Relaxed structures: Fm-3m Al(110) on P31c Ge3N4(10-10)

9 cells of Al(110) on 2 of Ge3N4(10-10), with [1-1-4] along [1-210]; the film is strained by −0.5% and −2.7% in the plane and +2.0% along its normal. The learned potential PET-MAD placed the film on the substrate, for up to three pairs of terminations. DFT then relaxed up to 6 Å on each side of the interface, with the rest of the substrate held and the rest of the film rigid, and the same atoms of each slab alone.

The interface (Al81Ge72N96), relaxed in r2SCAN+rVV10:
249
Lattice="0 8.2073 0 -11.8711 0 0 0 0 48" pbc="T T F"
Ge -6.013 0.799 7.3
Ge -0.078 0.799 7.3
N -10.157 1.063 7.446
N -4.222 1.063 7.446
N -9.619 4.078 7.655
N -3.684 4.078 7.655
N -7.36 1.734 7.93
N -1.425 1.734 7.93
N -11.764 7.285 7.882
N -5.828 7.285 7.882
Ge -9.124 2.467 7.994
Ge -3.189 2.467 7.994
N -8.726 6.63 8.272
N -2.79 6.63 8.272
Ge -10.057 7.738 8.541
Ge -4.122 7.738 8.541
Ge -9.059 4.948 9.118
Ge -3.124 4.948 9.118
Ge -7.123 6.827 9.104
Ge -1.187 6.827 9.104
Ge -7.186 1.698 9.843
Ge -1.251 1.698 9.843
N -7.273 5.161 9.83
N -1.338 5.161 9.83
N -8.803 2.528 9.944
N -2.868 2.528 9.944
N -10.173 0.004 10.316
N -4.238 0.004 10.316
N -11.663 2.604 10.351
N -5.728 2.604 10.351
N -7.145 8.18 10.351
N -1.21 8.18 10.351
N -10.307 5.278 10.494
N -4.372 5.278 10.494
Ge -5.962 4.372 10.831
Ge -0.026 4.372 10.831
Ge -10.144 1.727 10.897
Ge -4.208 1.727 10.897
Ge -10.12 6.816 11.479
Ge -4.184 6.816 11.479
Ge -7.14 7.851 12.123
Ge -1.205 7.851 12.123
N -11.611 6.886 12.54
N -5.676 6.886 12.54
N -8.644 6.915 12.557
N -2.708 6.915 12.557
N -10.255 1.777 12.726
N -4.32 1.777 12.726
N -6.308 4.104 12.654
N -0.373 4.104 12.654
N -7.288 1.226 13.044
N -1.352 1.226 13.044
Ge -5.936 2.436 13.334
Ge -0.001 2.436 13.334
Ge -5.936 5.526 13.759
Ge -0.001 5.526 13.759
Ge -8.904 1.423 13.919
Ge -2.968 1.423 13.919
Ge -8.904 6.54 14.344
Ge -2.968 6.54 14.344
N -10.255 5.329 14.634
N -4.32 5.329 14.634
N -9.276 0 15.024
N -3.34 0 15.024
N -7.288 5.88 14.952
N -1.352 5.88 14.952
N -11.611 2.811 15.121
N -8.644 2.782 15.138
N -5.676 2.811 15.121
N -2.708 2.782 15.138
Ge -10.109 3.767 15.592
Ge -4.173 3.767 15.592
Ge -7.141 2.712 16.201
Ge -1.206 2.712 16.201
Ge -8.904 0.245 16.808
Ge -2.968 0.245 16.808
Ge -7.141 5.831 16.784
Ge -1.206 5.831 16.784
N -7.288 1.101 17.075
N -1.352 1.101 17.075
N -10.104 4.104 17.393
N -7.136 4.104 17.393
N -4.168 4.104 17.393
N -1.201 4.104 17.393
N -11.611 6.717 17.41
N -8.644 6.717 17.376
N -5.676 6.717 17.41
N -2.708 6.717 17.376
N -10.255 1.101 17.711
N -4.32 1.101 17.711
Ge -5.936 0.245 17.978
Ge -0.001 0.245 17.978
Ge -10.109 5.831 18.002
Ge -4.173 5.831 18.002
Ge -10.109 2.712 18.585
Ge -4.173 2.712 18.585
Ge -7.141 3.767 19.194
Ge -1.206 3.767 19.194
N -11.611 2.782 19.648
N -5.676 2.782 19.648
N -8.644 2.811 19.665
N -2.708 2.811 19.665
N -6.308 0 19.762
N -0.373 0 19.762
N -10.255 5.88 19.834
N -4.32 5.88 19.834
N -7.288 5.329 20.152
N -1.352 5.329 20.152
Ge -5.936 6.54 20.442
Ge -0.001 6.54 20.442
Ge -5.936 1.423 20.866
Ge -0.001 1.423 20.866
Ge -8.904 5.526 21.027
Ge -2.968 5.526 21.027
Ge -8.904 2.436 21.452
Ge -2.968 2.436 21.452
N -10.255 1.226 21.741
N -4.32 1.226 21.741
N -7.288 1.777 22.059
N -1.352 1.777 22.059
N -9.276 4.104 22.131
N -3.34 4.104 22.131
N -11.611 6.915 22.229
N -8.644 6.886 22.245
N -5.676 6.915 22.229
N -2.708 6.886 22.245
Ge -10.106 7.864 22.695
Ge -4.171 7.874 22.685
Ge -7.143 6.831 23.289
Ge -1.205 6.825 23.331
Ge -1.214 1.726 23.898
Ge -7.13 1.764 23.863
Ge -2.95 4.327 23.914
Ge -8.892 4.367 23.901
N -7.282 5.237 24.192
N -1.358 5.217 24.234
N -7.134 0.035 24.449
N -11.589 2.621 24.435
N -5.63 2.638 24.394
N -1.214 0.006 24.545
N -8.633 2.633 24.451
N -2.714 2.604 24.529
N -10.062 8.185 24.497
N -4.168 8.192 24.487
N -10.225 5.225 24.816
N -4.315 5.166 24.838
Ge -10.098 1.724 25.042
Ge -5.944 4.31 25.049
Ge -4.211 1.717 25.137
Ge -11.834 4.336 25.079
Ge -4.215 6.774 25.64
Ge -10.084 6.814 25.729
Ge -7.167 8.051 26.241
Ge -1.215 7.927 26.378
N -6.386 4.179 26.814
N -11.61 6.892 26.758
N -5.682 7.071 26.835
N -10.219 1.688 26.85
N -0.2 4.081 26.865
N -8.515 6.857 26.887
N -4.488 1.681 26.953
N -2.916 7.152 26.952
N -7.337 1.402 27.11
N -1.263 1.203 27.413
Ge -11.74 2.426 27.575
Al -6.922 5.727 27.598
Ge -5.989 2.576 27.689
Al -4.425 0.062 27.831
Al -11.826 5.517 27.944
Ge -8.875 1.613 28.114
Ge -2.987 3.592 28.395
Al -2.856 6.153 28.584
Al -9.112 7.209 28.732
Al -1.748 1.285 29.193
Al -5.106 4.543 29.544
Al -8.499 3.62 29.603
Al -11.286 2.784 30
Al -1.221 4.81 30.196
Al -10.396 5.406 30.205
Al -4.774 7.268 30.223
Al -7.289 5.927 30.339
Al -5.924 1.906 30.448
Al -11.219 0.054 30.718
Al -8.585 1.024 30.745
Al -3.317 2.945 30.88
Al -2.052 7.441 30.876
Al -1.238 1.663 32.084
Al -3.984 0.67 32.223
Al -7.898 3.409 32.209
Al -5.364 4.356 32.189
Al -9.236 6.984 32.19
Al -6.59 7.942 32.177
Al -2.751 5.239 32.349
Al -0.054 6.108 32.323
Al -10.457 2.462 32.397
Al -11.225 0.195 33.687
Al -8.548 1.092 33.718
Al -5.96 2.023 33.675
Al -3.317 2.925 33.729
Al -0.679 3.834 33.717
Al -9.903 4.76 33.714
Al -7.266 5.684 33.703
Al -4.671 6.588 33.74
Al -2.007 7.53 33.713
Al -3.977 0.656 35.173
Al -1.339 1.568 35.173
Al -10.572 2.48 35.173
Al -7.934 3.392 35.173
Al -5.296 4.304 35.173
Al -2.658 5.216 35.173
Al -0.02 6.128 35.173
Al -9.253 7.04 35.173
Al -6.615 7.951 35.173
Al -11.235 0.198 36.63
Al -8.597 1.11 36.63
Al -5.959 2.022 36.63
Al -3.321 2.934 36.63
Al -0.683 3.846 36.63
Al -9.916 4.758 36.63
Al -7.278 5.67 36.63
Al -4.64 6.582 36.63
Al -2.002 7.493 36.63
Al -3.982 0.656 38.033
Al -1.344 1.568 38.033
Al -10.577 2.48 38.033
Al -7.939 3.392 38.033
Al -5.301 4.303 38.033
Al -2.663 5.215 38.033
Al -0.025 6.127 38.033
Al -9.258 7.039 38.033
Al -6.62 7.951 38.033
Al -11.238 0.199 39.505
Al -8.6 1.11 39.505
Al -5.962 2.022 39.505
Al -3.324 2.934 39.505
Al -0.686 3.846 39.505
Al -9.919 4.758 39.505
Al -7.281 5.67 39.505
Al -4.643 6.582 39.505
Al -2.005 7.494 39.505
Al -3.985 0.656 40.873
Al -1.347 1.568 40.873
Al -10.58 2.48 40.873
Al -7.942 3.392 40.873
Al -5.303 4.303 40.873
Al -2.666 5.215 40.873
Al -0.028 6.127 40.873
Al -9.261 7.039 40.873
Al -6.623 7.951 40.873

The strained slab of Fm-3m Al(110) alone (Al81), relaxed in r2SCAN+rVV10:
81
Lattice="0 8.2073 0 -11.8711 0 0 0 0 25.6" pbc="T T F"
Al -3.98 0.635 7.105
Al -1.343 1.548 7.105
Al -10.576 2.461 7.105
Al -7.938 3.372 7.105
Al -5.299 4.283 7.105
Al -2.662 5.196 7.106
Al -0.024 6.107 7.105
Al -9.256 7.019 7.105
Al -6.618 7.93 7.104
Al -11.236 0.181 8.473
Al -8.598 1.093 8.473
Al -5.96 2.006 8.473
Al -3.323 2.918 8.474
Al -0.685 3.829 8.474
Al -9.918 4.74 8.474
Al -7.279 5.653 8.475
Al -4.641 6.565 8.474
Al -2.003 7.477 8.473
Al -3.98 0.639 9.943
Al -1.342 1.55 9.942
Al -10.575 2.462 9.943
Al -7.937 3.374 9.943
Al -5.299 4.286 9.943
Al -2.661 5.197 9.943
Al -0.023 6.11 9.943
Al -9.256 7.023 9.942
Al -6.618 7.934 9.943
Al -11.235 0.183 11.35
Al -8.597 1.095 11.351
Al -5.959 2.007 11.35
Al -3.321 2.919 11.35
Al -0.683 3.831 11.35
Al -9.916 4.743 11.35
Al -7.278 5.655 11.351
Al -4.639 6.566 11.35
Al -2.002 7.479 11.35
Al -3.981 0.64 12.797
Al -1.343 1.552 12.797
Al -10.576 2.464 12.797
Al -7.937 3.376 12.797
Al -5.3 4.287 12.797
Al -2.662 5.199 12.797
Al -0.024 6.111 12.797
Al -9.257 7.023 12.797
Al -6.619 7.935 12.797
Al -11.238 0.182 14.253
Al -8.6 1.094 14.253
Al -5.962 2.006 14.253
Al -3.324 2.917 14.253
Al -0.686 3.829 14.253
Al -9.919 4.741 14.253
Al -7.281 5.653 14.253
Al -4.643 6.565 14.253
Al -2.005 7.477 14.253
Al -3.986 0.64 15.656
Al -1.347 1.552 15.656
Al -10.581 2.463 15.656
Al -7.942 3.375 15.656
Al -5.304 4.287 15.656
Al -2.667 5.199 15.656
Al -0.028 6.111 15.656
Al -9.261 7.023 15.656
Al -6.623 7.935 15.656
Al -11.242 0.182 17.128
Al -8.604 1.094 17.128
Al -5.966 2.006 17.128
Al -3.328 2.918 17.128
Al -0.69 3.83 17.128
Al -9.923 4.742 17.128
Al -7.285 5.654 17.128
Al -4.647 6.566 17.128
Al -2.009 7.478 17.128
Al -3.988 0.64 18.496
Al -1.35 1.552 18.496
Al -10.583 2.463 18.496
Al -7.945 3.375 18.496
Al -5.307 4.287 18.496
Al -2.669 5.199 18.496
Al -0.031 6.111 18.496
Al -9.264 7.023 18.496
Al -6.626 7.935 18.496
